Relaxed structures from a DFT study of the coincidence interface of IrAl(110) with O-terminated α-quartz SiO2(0001)

They can include metastable forms and reference structures, such as a clean host or a free molecule. Learned potentials proposed many of the starting structures, and made any amorphous part.

A periodic cell (Al63Ir63O72Si30), relaxed in r2SCAN with the first 38 atoms held:
228
Lattice="0 8.4671 0 -14.9678 0 0 -0.5509 -0.9643 24.3807" pbc="T T T"
Al -13.63 1.872 0.315
Al -1.545 6.118 0.347
Al -4.335 1.843 0.51
Al -7.034 6.009 0.522
Al -10.233 1.601 0.929
Al -10.323 6.021 0.856
Al -1.374 1.68 1.048
Al -7.312 1.724 1.083
Al -13.237 5.799 1.122
Ir -11.654 3.869 1.235
Al -4.306 5.953 1.17
Ir -8.662 8.091 1.24
Ir -5.742 3.913 1.31
Ir -14.893 3.962 1.297
Ir -8.648 4.043 1.282
Ir -2.746 4.045 1.328
Ir -14.695 8.234 1.304
Ir -11.917 8.236 1.289
Ir -2.844 8.154 1.309
Ir -5.69 8.269 1.304
Si -12.215 1.579 22.589
Si -9.733 5.807 22.643
Si -7.29 1.727 22.841
Si -14.732 5.739 22.809
Si -2.179 1.705 22.885
Si -4.705 5.992 22.866
O -13.592 0.952 23.075
O -0.993 4.904 23.404
O -10.976 5.304 23.504
O -5.91 1.82 23.716
O -8.476 5.984 23.684
O -3.346 6.147 23.746
O -8.473 1.478 23.924
O -11.264 1.665 23.922
O -3.3 1.253 24.012
O -0.937 1.65 23.984
O -5.817 5.534 24.011
O -13.712 5.914 24.083
Ir -8.779 1.671 3.239
Al -13.239 3.773 3.176
Al -10.238 3.803 3.223
Ir -11.762 5.909 3.247
Al -10.267 8.023 3.16
Al -1.27 8.028 3.233
Ir -14.767 1.721 3.291
Ir -11.744 1.68 3.278
Ir -5.778 1.698 3.306
Ir -2.786 1.685 3.281
Al -7.263 3.812 3.262
Al -4.267 3.792 3.282
Al -1.3 3.825 3.314
Ir -14.744 5.913 3.281
Ir -8.78 5.924 3.28
Ir -5.784 5.922 3.289
Ir -2.767 5.947 3.33
Al -7.259 8.02 3.254
Al -13.277 8.052 3.3
Al -4.279 8.051 3.311
Al -13.256 1.703 5.329
Al -10.281 1.692 5.316
Al -7.272 1.691 5.328
Al -1.289 1.7 5.334
Al -13.268 5.925 5.325
Al -10.261 5.928 5.323
Al -7.287 5.931 5.337
Al -4.276 5.935 5.347
Al -4.273 1.696 5.352
Ir -14.748 3.806 5.397
Ir -11.765 3.813 5.366
Ir -8.771 3.792 5.372
Ir -5.776 3.811 5.396
Ir -2.783 3.814 5.402
Al -1.271 5.937 5.364
Ir -11.763 8.028 5.368
Ir -8.779 8.049 5.365
Ir -5.779 8.036 5.396
Ir -2.771 8.046 5.41
Ir -14.761 8.053 5.393
Ir -11.774 1.689 7.441
Ir -8.773 1.69 7.438
Ir -11.774 5.929 7.449
Ir -8.768 5.924 7.44
Ir -14.759 1.685 7.471
Ir -5.768 1.678 7.452
Ir -2.776 1.695 7.458
Al -13.275 3.819 7.504
Al -10.275 3.815 7.494
Al -7.254 3.814 7.501
Al -4.284 3.813 7.509
Al -1.272 3.815 7.517
Ir -14.756 5.941 7.472
Ir -5.776 5.933 7.458
Ir -2.773 5.926 7.468
Al -13.264 8.042 7.518
Al -10.273 8.043 7.469
Al -7.278 8.039 7.505
Al -4.262 8.043 7.529
Al -1.293 8.048 7.544
Al -7.259 1.719 9.533
Ir -11.787 3.831 9.533
Ir -8.755 3.83 9.526
Ir -2.787 3.836 9.535
Al -10.26 5.926 9.548
Al -13.273 1.727 9.596
Al -10.286 1.733 9.562
Al -4.247 1.691 9.612
Al -1.304 1.702 9.622
Ir -5.738 3.818 9.551
Ir -14.777 3.852 9.572
Al -13.305 5.93 9.649
Al -7.258 5.918 9.608
Al -4.265 5.956 9.601
Ir -14.731 8.048 9.596
Ir -5.803 8.039 9.565
Ir -11.728 8.068 9.578
Ir -8.821 8.064 9.561
Ir -2.78 8.059 9.578
Al -1.277 5.961 9.673
Ir -8.763 1.788 11.534
Ir -14.789 1.683 11.607
Ir -5.769 1.665 11.569
Ir -11.738 1.805 11.606
Ir -11.774 5.875 11.582
Ir -8.74 5.887 11.606
Ir -5.774 5.882 11.647
Al -7.388 -0.363 11.717
Ir -2.812 1.519 11.726
Al -10.266 3.868 11.732
Ir -2.795 6.113 11.683
Al -13.163 -0.347 11.766
Ir -14.748 5.979 11.801
Ir -10.28 -0.432 11.977
Ir -4.115 3.829 12.002
Ir -1.422 3.8 11.997
Al -7.176 3.646 12.284
Al -13.365 3.691 12.283
Al -4.497 7.927 12.391
Al -1.147 -0.384 12.465
Al -10.036 1.581 13.634
Al -7.255 5.893 13.636
Al -4.542 1.815 13.685
Al -12.912 5.884 13.723
Al -2.019 5.208 13.927
Al -1.065 2.215 13.972
O -13.11 4.132 14.131
O -7.494 4.162 14.117
O -10.36 -0.072 14.182
O -4.837 0.016 14.17
O -1.096 0.288 14.222
O -9.478 2.558 14.936
O -2.216 3.698 14.912
O -6.852 6.881 14.95
O -2.042 6.499 15.093
O -12.266 6.734 15.051
O -14.794 2.423 15.179
O -4.481 2.461 15.264
Si -5.804 -0.485 15.434
Si -8.433 3.668 15.403
Si -11.2 7.847 15.477
Si -1.353 -0.614 15.6
Si -13.77 3.571 15.555
Si -3.479 3.49 15.945
O -9.207 4.979 15.948
O -6.645 0.768 15.994
O -11.977 0.641 16.12
O -14.503 4.888 16.154
O -4.255 4.867 16.261
O -2.228 0.424 16.486
O -15.037 7.423 16.52
O -12.621 3.104 16.595
O -7.419 3.187 16.566
O -10.099 7.346 16.554
O -4.872 7.405 16.617
Si -6.912 1.795 17.208
Si -9.5 5.99 17.181
Si -12.074 1.742 17.291
O -2.8 2.915 17.288
Si -14.556 6.058 17.269
Si -4.477 6.033 17.358
Si -2.205 1.476 17.712
O -10.618 1.98 17.948
O -13.103 6.27 17.933
O -8.133 6.278 17.992
O -5.558 2.029 18.062
O -8.069 1.225 18.179
O -0.715 1.704 18.248
O -10.602 5.381 18.196
O -3.109 6.286 18.157
O -13.096 1.247 18.448
O -5.62 5.609 18.417
O -0.617 5.594 18.442
O -3.204 0.948 18.862
Si -9.472 1.428 18.948
Si -11.987 5.705 18.963
Si -7.078 5.737 19.086
Si -2.017 5.785 19.22
Si -14.469 1.433 19.269
Si -4.663 1.493 19.295
O -9.871 -0.005 19.572
O -12.458 4.313 19.626
O -7.508 4.284 19.642
O -5.403 0.239 19.957
O -2.513 4.427 19.955
O -14.809 0.094 20.108
O -11.797 6.809 20.125
O -9.306 2.476 20.167
O -14.372 2.675 20.297
O -4.481 2.687 20.368
O -7.035 6.731 20.371
O -1.882 6.909 20.363
Si -10.811 -0.555 20.768
Si -8.435 3.661 20.81
Si -13.315 3.757 20.873
Si -3.511 3.777 21.041
Si -6.234 -0.537 21.079
Si -0.93 -0.514 21.128
O -11.612 0.684 21.392
O -9.392 4.778 21.439
O -14.105 4.991 21.536
O -1.907 0.624 21.745
O -4.475 4.877 21.733
O -7.238 0.471 21.823
O -12.376 3.071 21.983
O -7.491 3.087 22.001
O -9.95 7.252 21.953
O -2.62 3.073 22.2
O -5.182 7.364 22.186
O -15.166 7.218 22.348

A periodic cell (Al63Ir63O72Si30), relaxed in r2SCAN with the first 38 atoms held:
228
Lattice="0 8.4671 0 -14.9678 0 0 -0.5509 -0.9643 24.3807" pbc="T T T"
Al -13.63 1.872 0.315
Al -1.545 6.118 0.347
Al -4.335 1.843 0.51
Al -7.034 6.009 0.522
Al -10.233 1.601 0.929
Al -10.323 6.021 0.856
Al -1.374 1.68 1.048
Al -7.312 1.724 1.083
Al -13.237 5.799 1.122
Ir -11.654 3.869 1.235
Al -4.306 5.953 1.17
Ir -8.662 8.091 1.24
Ir -5.742 3.913 1.31
Ir -14.893 3.962 1.297
Ir -8.648 4.043 1.282
Ir -2.746 4.045 1.328
Ir -14.695 8.234 1.304
Ir -11.917 8.236 1.289
Ir -2.844 8.154 1.309
Ir -5.69 8.269 1.304
Si -12.215 1.579 22.589
Si -9.733 5.807 22.643
Si -7.29 1.727 22.841
Si -14.732 5.739 22.809
Si -2.179 1.705 22.885
Si -4.705 5.992 22.866
O -13.592 0.952 23.075
O -0.993 4.904 23.404
O -10.976 5.304 23.504
O -5.91 1.82 23.716
O -8.476 5.984 23.684
O -3.346 6.147 23.746
O -8.473 1.478 23.924
O -11.264 1.665 23.922
O -3.3 1.253 24.012
O -0.937 1.65 23.984
O -5.817 5.534 24.011
O -13.712 5.914 24.083
Ir -8.78 1.675 3.241
Al -13.239 3.776 3.176
Al -10.238 3.808 3.223
Ir -11.762 5.915 3.244
Al -10.267 8.027 3.16
Al -1.272 8.034 3.23
Ir -14.768 1.725 3.291
Ir -11.743 1.682 3.28
Ir -5.782 1.702 3.307
Ir -2.789 1.69 3.279
Al -7.265 3.817 3.264
Al -4.271 3.795 3.281
Al -1.302 3.829 3.312
Ir -14.746 5.918 3.278
Ir -8.78 5.929 3.28
Ir -5.787 5.925 3.287
Ir -2.771 5.951 3.327
Al -7.26 8.024 3.253
Al -13.277 8.057 3.299
Al -4.281 8.057 3.309
Al -13.255 1.712 5.328
Al -10.281 1.7 5.32
Al -7.277 1.7 5.334
Al -1.293 1.707 5.328
Al -13.268 5.931 5.319
Al -10.261 5.935 5.321
Al -7.289 5.937 5.338
Al -4.284 5.942 5.343
Al -4.281 1.703 5.351
Ir -14.751 3.813 5.391
Ir -11.764 3.822 5.366
Ir -8.774 3.799 5.374
Ir -5.781 3.818 5.398
Ir -2.791 3.821 5.399
Al -1.276 5.943 5.355
Ir -11.764 8.035 5.37
Ir -5.784 8.045 5.394
Ir -14.764 8.059 5.391
Ir -8.779 8.056 5.366
Ir -2.777 8.052 5.405
Ir -11.772 1.707 7.448
Ir -8.781 1.708 7.446
Ir -11.772 5.937 7.446
Ir -8.77 5.929 7.441
Ir -14.765 1.706 7.465
Ir -5.777 1.693 7.457
Ir -2.784 1.706 7.452
Al -13.278 3.827 7.496
Al -10.28 3.822 7.504
Al -7.262 3.821 7.512
Al -4.286 3.821 7.518
Al -1.283 3.821 7.5
Ir -14.766 5.939 7.464
Ir -5.781 5.938 7.461
Ir -2.783 5.933 7.46
Al -13.262 8.057 7.51
Al -10.274 8.058 7.467
Al -7.278 8.052 7.505
Al -4.271 8.053 7.52
Al -1.306 8.06 7.527
Ir -8.779 3.838 9.546
Ir -2.761 3.838 9.547
Ir -11.74 8.068 9.543
Ir -8.792 8.067 9.517
Al -13.257 1.706 9.58
Al -10.306 1.72 9.603
Al -7.28 1.726 9.562
Al -4.252 1.702 9.602
Al -1.318 1.699 9.601
Ir -5.744 3.823 9.563
Ir -14.734 3.852 9.64
Ir -11.809 3.861 9.556
Al -7.257 5.929 9.617
Al -13.308 5.977 9.602
Al -10.252 5.957 9.558
Al -4.273 5.96 9.594
Al -1.298 5.977 9.621
Ir -14.76 8.068 9.56
Ir -5.797 8.054 9.558
Ir -2.795 8.069 9.568
Ir -14.802 1.631 11.572
Ir -11.782 1.727 11.64
Ir -8.816 1.714 11.585
Ir -5.758 1.68 11.566
Ir -5.762 5.908 11.643
Ir -11.78 5.996 11.567
Ir -8.74 5.961 11.623
Al -7.319 -0.354 11.705
Ir -2.812 1.577 11.707
Al -10.32 3.891 11.703
Ir -14.829 6.077 11.671
Ir -2.788 6.103 11.655
Al -13.241 -0.374 11.754
Ir -13.469 3.829 12.01
Ir -1.277 3.815 11.997
Ir -4.13 3.852 12.033
Al -7.208 3.641 12.244
Al -10.268 7.945 12.235
Al -4.426 7.95 12.366
Al -1.266 -0.353 12.454
Al -7.254 5.905 13.627
Al -10.052 1.711 13.668
Al -4.544 1.829 13.686
Al -12.414 5.64 13.796
Al -2.134 5.178 13.905
Al -1.083 2.253 13.994
O -10.38 -0.01 14.107
O -7.518 4.169 14.093
O -4.81 0.019 14.159
O -1.125 0.3 14.207
O -12.933 4.037 14.241
O -2.231 3.661 14.9
O -6.816 6.868 14.949
O -9.513 2.617 15.015
O -2.045 6.485 15.053
O -12.036 6.64 15.121
O -14.787 2.406 15.172
O -4.49 2.439 15.285
Si -5.776 -0.488 15.422
Si -8.413 3.703 15.419
Si -11.093 -0.592 15.489
Si -13.75 3.534 15.578
Si -1.355 7.836 15.573
O -6.631 0.756 15.989
Si -3.477 3.458 15.963
O -9.149 5.037 15.96
O -11.94 0.621 16.123
O -14.495 4.855 16.155
O -4.223 4.852 16.271
O -2.221 0.39 16.49
O -15.028 7.397 16.471
O -9.921 7.457 16.523
O -7.382 3.193 16.554
O -4.85 7.395 16.608
O -12.663 3.057 16.684
Si -6.886 1.794 17.197
Si -14.554 6.041 17.246
Si -9.439 6.061 17.183
Si -12.063 1.701 17.323
O -2.766 2.888 17.289
Si -4.457 6.028 17.358
Si -2.179 1.444 17.713
O -13.114 6.278 17.928
O -10.605 1.96 17.961
O -8.091 6.304 18.028
O -5.529 2.017 18.05
O -10.598 5.483 18.148
O -8.045 1.242 18.176
O -0.682 1.656 18.237
O -3.097 6.294 18.162
O -5.593 5.595 18.42
O -0.614 5.593 18.425
O -13.064 1.157 18.474
O -3.182 0.937 18.87
Si -11.98 5.742 18.948
Si -9.445 1.426 18.954
Si -7.041 5.734 19.107
Si -2.002 5.787 19.219
Si -14.441 1.413 19.272
Si -4.642 1.49 19.293
O -9.833 -0.006 19.586
O -12.406 4.346 19.636
O -7.488 4.282 19.649
O -5.386 0.243 19.965
O -2.499 4.432 19.958
O -14.792 0.106 20.148
O -11.798 6.845 20.111
O -9.292 2.482 20.167
O -14.333 2.697 20.245
O -4.469 2.695 20.354
O -6.994 6.717 20.397
O -1.862 6.911 20.36
Si -10.799 -0.542 20.769
Si -8.424 3.666 20.814
Si -13.291 3.775 20.86
Si -3.504 3.782 21.038
Si -6.214 -0.53 21.09
Si -0.927 -0.512 21.141
O -11.597 0.699 21.39
O -9.385 4.786 21.434
O -14.103 4.996 21.53
O -1.915 0.622 21.746
O -4.472 4.884 21.725
O -7.234 0.475 21.818
O -12.379 3.072 21.982
O -7.487 3.092 22.01
O -9.954 7.252 21.958
O -2.62 3.073 22.199
O -5.167 7.379 22.204
O -15.172 7.22 22.365

A periodic cell (Al63Ir63O72Si30), relaxed in r2SCAN with the first 38 atoms held:
228
Lattice="0 8.4671 0 -14.9678 0 0 -0.5509 -0.9643 24.3807" pbc="T T T"
Al -13.63 1.872 0.315
Al -1.545 6.118 0.347
Al -4.335 1.843 0.51
Al -7.034 6.009 0.522
Al -10.233 1.601 0.929
Al -10.323 6.021 0.856
Al -1.374 1.68 1.048
Al -7.312 1.724 1.083
Al -13.237 5.799 1.122
Ir -11.654 3.869 1.235
Al -4.306 5.953 1.17
Ir -8.662 8.091 1.24
Ir -5.742 3.913 1.31
Ir -14.893 3.962 1.297
Ir -8.648 4.043 1.282
Ir -2.746 4.045 1.328
Ir -14.695 8.234 1.304
Ir -11.917 8.236 1.289
Ir -2.844 8.154 1.309
Ir -5.69 8.269 1.304
Si -12.215 1.579 22.589
Si -9.733 5.807 22.643
Si -7.29 1.727 22.841
Si -14.732 5.739 22.809
Si -2.179 1.705 22.885
Si -4.705 5.992 22.866
O -13.592 0.952 23.075
O -0.993 4.904 23.404
O -10.976 5.304 23.504
O -5.91 1.82 23.716
O -8.476 5.984 23.684
O -3.346 6.147 23.746
O -8.473 1.478 23.924
O -11.264 1.665 23.922
O -3.3 1.253 24.012
O -0.937 1.65 23.984
O -5.817 5.534 24.011
O -13.712 5.914 24.083
Ir -8.78 1.671 3.24
Al -13.238 3.775 3.179
Al -10.239 3.804 3.226
Ir -11.763 5.911 3.244
Al -10.267 8.023 3.161
Al -1.271 8.029 3.232
Ir -14.767 1.722 3.292
Ir -11.746 1.678 3.279
Ir -5.78 1.699 3.307
Ir -2.787 1.687 3.281
Al -7.265 3.813 3.264
Al -4.268 3.793 3.284
Al -1.3 3.826 3.316
Ir -14.745 5.913 3.282
Ir -8.781 5.926 3.278
Ir -5.785 5.921 3.289
Ir -2.768 5.947 3.33
Al -7.259 8.019 3.254
Al -13.278 8.051 3.3
Al -4.28 8.052 3.31
Al -13.256 1.704 5.331
Al -10.282 1.694 5.316
Al -7.276 1.692 5.331
Al -1.292 1.702 5.334
Al -13.268 5.925 5.325
Al -10.263 5.925 5.322
Al -7.289 5.93 5.336
Al -4.28 5.935 5.348
Al -4.275 1.698 5.354
Ir -14.747 3.806 5.402
Ir -11.768 3.814 5.366
Ir -8.772 3.791 5.372
Ir -5.781 3.81 5.399
Ir -2.785 3.816 5.403
Al -1.27 5.938 5.364
Ir -11.763 8.027 5.369
Ir -8.781 8.047 5.366
Ir -5.78 8.038 5.395
Ir -2.773 8.047 5.407
Ir -14.764 8.055 5.393
Ir -11.773 1.694 7.439
Ir -8.78 1.691 7.436
Ir -11.777 5.921 7.446
Ir -8.768 5.913 7.436
Ir -14.763 1.687 7.473
Ir -5.773 1.68 7.454
Ir -2.779 1.7 7.459
Al -13.271 3.817 7.524
Al -10.276 3.809 7.502
Al -7.268 3.809 7.524
Al -4.295 3.814 7.509
Al -1.267 3.818 7.519
Ir -14.756 5.942 7.474
Ir -5.782 5.93 7.46
Ir -2.776 5.926 7.464
Al -13.265 8.043 7.515
Al -10.277 8.039 7.475
Al -7.279 8.037 7.499
Al -4.258 8.044 7.523
Al -1.305 8.048 7.537
Al -7.274 1.714 9.53
Ir -2.793 3.839 9.523
Al -10.259 5.95 9.538
Ir -11.775 8.041 9.537
Ir -8.772 8.032 9.514
Al -13.274 1.723 9.579
Al -10.29 1.679 9.562
Al -4.258 1.691 9.614
Al -1.306 1.708 9.626
Ir -11.761 3.831 9.561
Ir -8.793 3.817 9.565
Ir -5.742 3.82 9.564
Ir -14.778 3.861 9.589
Al -7.275 5.908 9.619
Al -4.266 5.956 9.597
Ir -14.758 8.048 9.585
Ir -5.788 8.037 9.554
Ir -2.784 8.062 9.582
Al -13.299 5.931 9.659
Al -1.285 5.96 9.672
Ir -8.786 1.602 11.535
Ir -11.774 1.636 11.574
Ir -14.774 1.708 11.603
Ir -5.796 1.686 11.566
Ir -8.787 5.949 11.637
Ir -5.774 5.876 11.644
Ir -11.732 5.962 11.597
Al -13.287 -0.388 11.75
Al -7.287 -0.41 11.701
Ir -2.827 1.505 11.725
Ir -2.797 6.116 11.688
Ir -14.761 5.966 11.805
Ir -10.29 3.799 11.914
Ir -4.113 3.821 11.978
Ir -1.441 3.787 11.982
Al -7.378 3.639 12.224
Al -13.196 3.704 12.226
Al -10.27 7.96 12.268
Al -4.501 7.932 12.395
Al -1.135 -0.368 12.464
Al -10.061 1.85 13.628
Al -7.247 5.889 13.637
Al -4.57 1.826 13.68
Al -12.893 5.914 13.724
Al -1.979 5.219 13.921
Al -1.043 2.236 13.969
O -10.432 0.088 14.067
O -13.063 4.155 14.114
O -7.504 4.157 14.101
O -4.841 0.027 14.172
O -1.096 0.316 14.222
O -2.193 3.713 14.911
O -6.848 6.886 14.95
O -12.218 6.805 15.018
O -9.423 2.535 15.067
O -2.034 6.517 15.082
O -14.761 2.451 15.161
O -4.469 2.482 15.252
Si -11.169 -0.528 15.427
Si -5.809 -0.472 15.435
Si -8.392 3.694 15.435
Si -13.743 3.605 15.531
Si -1.359 -0.591 15.593
Si -3.465 3.507 15.936
O -9.168 5.015 15.948
O -6.644 0.789 15.99
O -11.943 0.704 16.11
O -14.478 4.936 16.103
O -4.238 4.886 16.253
O -10.017 7.416 16.438
O -2.238 0.439 16.482
O -15.044 7.452 16.516
O -12.614 3.15 16.601
O -7.348 3.24 16.583
O -4.878 7.419 16.619
Si -9.486 6.06 17.141
Si -6.895 1.819 17.206
Si -14.571 6.076 17.25
Si -12.064 1.789 17.295
O -2.798 2.928 17.284
Si -4.486 6.042 17.354
Si -2.202 1.49 17.709
O -13.136 6.294 17.943
O -10.619 2.022 17.972
O -8.144 6.329 18.001
O -5.541 2.019 18.066
O -10.628 5.482 18.128
O -8.071 1.262 18.164
O -0.708 1.711 18.235
O -3.134 6.301 18.177
O -13.093 1.262 18.43
O -5.64 5.605 18.394
O -0.645 5.577 18.393
O -3.186 0.96 18.871
Si -9.466 1.447 18.949
Si -11.995 5.742 18.948
Si -7.089 5.753 19.078
Si -2.021 5.787 19.211
Si -14.462 1.451 19.258
Si -4.65 1.492 19.302
O -9.867 0.007 19.559
O -12.425 4.341 19.624
O -7.525 4.3 19.632
O -5.383 0.235 19.966
O -2.508 4.433 19.957
O -14.796 0.122 20.114
O -11.802 6.835 20.117
O -9.294 2.473 20.184
O -14.356 2.705 20.268
O -1.849 6.914 20.345
O -4.479 2.691 20.371
O -7.027 6.735 20.371
Si -10.802 -0.543 20.762
Si -8.428 3.667 20.814
Si -13.295 3.775 20.863
Si -3.507 3.78 21.042
Si -6.228 -0.534 21.081
Si -0.916 -0.505 21.125
O -11.601 0.691 21.393
O -9.393 4.776 21.443
O -14.095 4.999 21.534
O -1.904 0.623 21.745
O -4.472 4.882 21.729
O -7.237 0.476 21.817
O -9.946 7.249 21.943
O -12.374 3.07 21.976
O -7.48 3.092 22.003
O -2.617 3.074 22.2
O -5.183 7.367 22.194
O -15.16 7.22 22.346

A periodic cell (Al63Ir63O72Si30), relaxed in r2SCAN with the first 38 atoms held:
228
Lattice="0 8.4671 0 -14.9678 0 0 -0.5509 -0.9643 24.3807" pbc="T T T"
Al -13.63 1.872 0.315
Al -1.545 6.118 0.347
Al -4.335 1.843 0.51
Al -7.034 6.009 0.522
Al -10.233 1.601 0.929
Al -10.323 6.021 0.856
Al -1.374 1.68 1.048
Al -7.312 1.724 1.083
Al -13.237 5.799 1.122
Ir -11.654 3.869 1.235
Al -4.306 5.953 1.17
Ir -8.662 8.091 1.24
Ir -5.742 3.913 1.31
Ir -14.893 3.962 1.297
Ir -8.648 4.043 1.282
Ir -2.746 4.045 1.328
Ir -14.695 8.234 1.304
Ir -11.917 8.236 1.289
Ir -2.844 8.154 1.309
Ir -5.69 8.269 1.304
Si -12.215 1.579 22.589
Si -9.733 5.807 22.643
Si -7.29 1.727 22.841
Si -14.732 5.739 22.809
Si -2.179 1.705 22.885
Si -4.705 5.992 22.866
O -13.592 0.952 23.075
O -0.993 4.904 23.404
O -10.976 5.304 23.504
O -5.91 1.82 23.716
O -8.476 5.984 23.684
O -3.346 6.147 23.746
O -8.473 1.478 23.924
O -11.264 1.665 23.922
O -3.3 1.253 24.012
O -0.937 1.65 23.984
O -5.817 5.534 24.011
O -13.712 5.914 24.083
Ir -8.779 1.673 3.24
Al -13.24 3.775 3.176
Al -10.237 3.804 3.223
Ir -11.761 5.912 3.245
Al -10.264 8.025 3.163
Al -1.271 8.032 3.235
Ir -14.768 1.723 3.292
Ir -11.744 1.68 3.28
Ir -5.78 1.7 3.309
Ir -2.787 1.687 3.282
Al -7.263 3.814 3.262
Al -4.269 3.793 3.283
Al -1.302 3.827 3.313
Ir -14.746 5.916 3.279
Ir -8.78 5.926 3.281
Ir -5.784 5.923 3.291
Ir -2.768 5.95 3.331
Al -7.258 8.022 3.258
Al -13.277 8.054 3.302
Al -4.282 8.054 3.313
Al -13.255 1.705 5.333
Al -10.28 1.694 5.319
Al -7.275 1.692 5.334
Al -1.291 1.703 5.335
Al -13.271 5.929 5.322
Al -10.262 5.931 5.322
Al -7.286 5.936 5.337
Al -4.279 5.94 5.348
Al -4.277 1.699 5.356
Ir -14.749 3.809 5.395
Ir -11.767 3.817 5.363
Ir -8.772 3.795 5.373
Ir -5.78 3.813 5.399
Ir -2.784 3.818 5.402
Al -1.27 5.942 5.363
Ir -11.762 8.029 5.373
Ir -5.78 8.041 5.402
Ir -2.775 8.049 5.413
Ir -14.762 8.058 5.394
Ir -8.781 8.05 5.369
Ir -11.771 1.7 7.444
Ir -8.784 1.689 7.442
Ir -11.777 5.929 7.447
Ir -8.772 5.924 7.437
Ir -14.759 1.691 7.474
Ir -5.77 1.681 7.459
Ir -2.778 1.701 7.46
Al -13.282 3.82 7.504
Al -10.276 3.812 7.491
Al -7.261 3.81 7.513
Al -4.292 3.814 7.506
Al -1.267 3.82 7.513
Ir -14.755 5.947 7.473
Ir -5.777 5.934 7.461
Ir -2.773 5.93 7.465
Al -10.267 8.047 7.487
Al -7.278 8.044 7.519
Al -4.268 8.049 7.546
Al -13.262 8.051 7.521
Al -1.299 8.053 7.539
Al -7.281 1.728 9.533
Ir -11.789 3.83 9.533
Ir -8.795 3.807 9.53
Ir -2.786 3.842 9.521
Al -10.27 5.942 9.53
Ir -11.758 8.068 9.546
Al -13.268 1.725 9.61
Al -10.286 1.701 9.595
Al -4.257 1.69 9.621
Al -1.301 1.712 9.618
Ir -5.73 3.806 9.563
Ir -14.775 3.859 9.58
Al -7.268 5.903 9.587
Al -4.258 5.965 9.582
Ir -8.777 8.05 9.559
Ir -5.816 8.044 9.603
Ir -14.746 8.054 9.591
Ir -2.772 8.068 9.587
Al -13.305 5.937 9.659
Al -1.278 5.962 9.675
Ir -14.793 1.697 11.608
Ir -8.775 1.727 11.583
Ir -5.809 1.713 11.571
Ir -8.795 5.835 11.553
Ir -5.765 5.806 11.586
Ir -11.743 5.967 11.586
Al -13.248 -0.358 11.749
Ir -2.805 1.495 11.731
Ir -11.726 1.72 11.65
Al -10.335 3.85 11.717
Ir -2.791 6.135 11.686
Ir -14.759 5.974 11.801
Ir -7.33 -0.429 11.904
Ir -4.094 3.817 11.959
Ir -1.447 3.795 11.976
Al -13.303 3.696 12.238
Al -10.144 7.907 12.244
Al -7.246 3.696 12.254
Al -4.634 7.926 12.375
Al -1.129 -0.379 12.479
Al -7.241 6.048 13.581
Al -10.098 1.708 13.661
Al -4.552 1.805 13.677
Al -12.884 5.909 13.712
Al -1.97 5.227 13.918
Al -1.049 2.225 13.967
O -10.359 -0.03 14.099
O -13.084 4.156 14.11
O -7.553 4.278 14.05
O -4.821 0.014 14.182
O -1.082 0.307 14.23
O -2.199 3.719 14.901
O -9.486 2.638 14.957
O -12.226 6.771 15.038
O -6.765 6.807 15.028
O -2.025 6.514 15.088
O -14.776 2.452 15.167
O -4.481 2.5 15.234
Si -11.17 -0.572 15.447
Si -8.415 3.75 15.375
Si -5.777 -0.485 15.457
Si -13.756 3.605 15.531
Si -1.351 -0.595 15.603
Si -3.473 3.52 15.925
O -6.644 0.768 15.981
O -9.189 5.039 15.959
O -11.928 0.713 16.058
O -14.487 4.93 16.117
O -4.237 4.902 16.247
O -2.234 0.443 16.479
O -7.371 3.223 16.493
O -15.042 7.448 16.535
O -10.054 7.415 16.515
O -12.619 3.144 16.59
O -4.833 7.455 16.657
Si -6.913 1.826 17.168
Si -9.484 6.055 17.179
Si -12.077 1.774 17.268
O -2.81 2.932 17.272
Si -14.558 6.072 17.262
Si -4.467 6.053 17.36
Si -2.219 1.494 17.704
O -13.111 6.286 17.934
O -10.643 2.006 17.963
O -8.131 6.329 18.013
O -8.094 1.282 18.127
O -5.573 2.045 18.05
O -10.605 5.453 18.174
O -3.105 6.284 18.174
O -0.732 1.717 18.25
O -13.118 1.234 18.386
O -5.622 5.615 18.4
O -0.615 5.577 18.424
O -3.22 0.964 18.851
Si -9.476 1.45 18.937
Si -11.987 5.736 18.96
Si -7.072 5.753 19.086
Si -14.468 1.439 19.245
Si -2.004 5.78 19.222
Si -4.678 1.509 19.283
O -9.858 0.011 19.563
O -12.429 4.339 19.633
O -7.514 4.298 19.63
O -5.413 0.257 19.957
O -2.497 4.426 19.964
O -14.797 0.109 20.103
O -11.802 6.841 20.12
O -9.3 2.484 20.164
O -14.34 2.686 20.262
O -4.489 2.704 20.354
O -7.016 6.728 20.382
O -1.854 6.909 20.357
Si -10.798 -0.54 20.763
Si -8.427 3.668 20.806
Si -13.298 3.768 20.866
Si -3.511 3.78 21.038
Si -6.225 -0.531 21.084
Si -0.913 -0.507 21.124
O -11.598 0.697 21.391
O -9.388 4.779 21.44
O -14.106 4.989 21.535
O -1.897 0.627 21.743
O -4.473 4.883 21.728
O -7.239 0.467 21.829
O -9.946 7.25 21.945
O -12.376 3.072 21.983
O -7.484 3.086 21.995
O -2.628 3.069 22.199
O -5.171 7.371 22.189
O -15.153 7.221 22.345
